Computed properties of Hg2AlBiO6 (R3)

This crystal was derived from Cd2AlBiO6 (R3; itself a constructed crystal) by replacing Cd by Hg.

Method
Our DFT code relaxed the cell in r2SCAN, with our DFT code's soft PAW datasets, plane waves to 500 eV, Gaussian smearing of 0.1 eV. That geometry also served for PBEsol+SOC (VASP). A copy was also relaxed with the hybrid HSE06 (our DFT code) and PBEsol (our DFT code).

Computing times, on virtual CPUs of a shared AMD EPYC server
Method | k-points | One run
r2SCAN (our DFT code) | 7×7×7 | 88 s on 1 CPU
PBEsol (our DFT code) | 7×7×7 | 56 s on 1 CPU
PBEsol+SOC (VASP) | 7×7×7 | not given
OFR2 (VASP) | 7×7×7 | not given
rSCAN (VASP) | 7×7×7 | not given
HSE06 (our DFT code) | 7×7×7 | 73 s on 6 CPUs
HSE06 (VASP) | 6×6×6 | not given
One run is the wall time to compute the 10-atom cell from scratch, at fixed geometry with those k-points, plus any analysis of its bands, orbitals and charges, which differs between methods. HSE06 (VASP) takes its exact exchange from every second k-point along each axis.

The density of states is a broadened average over interpolated bands, and can be 20% or more from the value at the Fermi level itself.

Properties
Property | Method and value
Band gap (eV) | r2SCAN gives 0.28, HSE06 gives 1.23, PBEsol gives 0.00, PBEsol+SOC gives 0.00
Formation energy (eV/atom) | r2SCAN gives −1.233, HSE06 gives −1.068, PBEsol gives −1.164
Volume per atom (Å³) | r2SCAN gives 13.00, HSE06 gives 12.95, PBEsol gives 12.93
Bulk modulus (GPa) | PBEsol gives 118
Density of states at E_F (states/eV per atom) | PBEsol gives 0.40, PBEsol+SOC gives 0.38
Shear modulus (GPa) | PBEsol gives 19
Highest phonon at Γ (cm⁻¹) | r2SCAN gives 597, PBEsol gives 571

Stability
At 0 K, r2SCAN finds no imaginary vibration at the zone centre, though the machine-learned potential MACE-MPA-0 finds almost no stiffness against one strain.

Structure
The crystal is trigonal (R3). Its primitive cell in extended XYZ format, in Å:
10
Lattice="2.7172 1.5688 5.0835 -2.7172 1.5688 5.0835 0 -3.1376 5.0835" pbc="T T T"
O 2.118 0.053 8.878
O -1.013 -1.861 8.878
O -1.105 1.807 8.878
O -1.523 0.149 6.03
O 0.89 1.244 6.03
O 0.633 -1.393 6.03
Al 0 0 4.793
Hg 0 0 11.877
Hg 0 0 8.096
Bi 0 0 15.201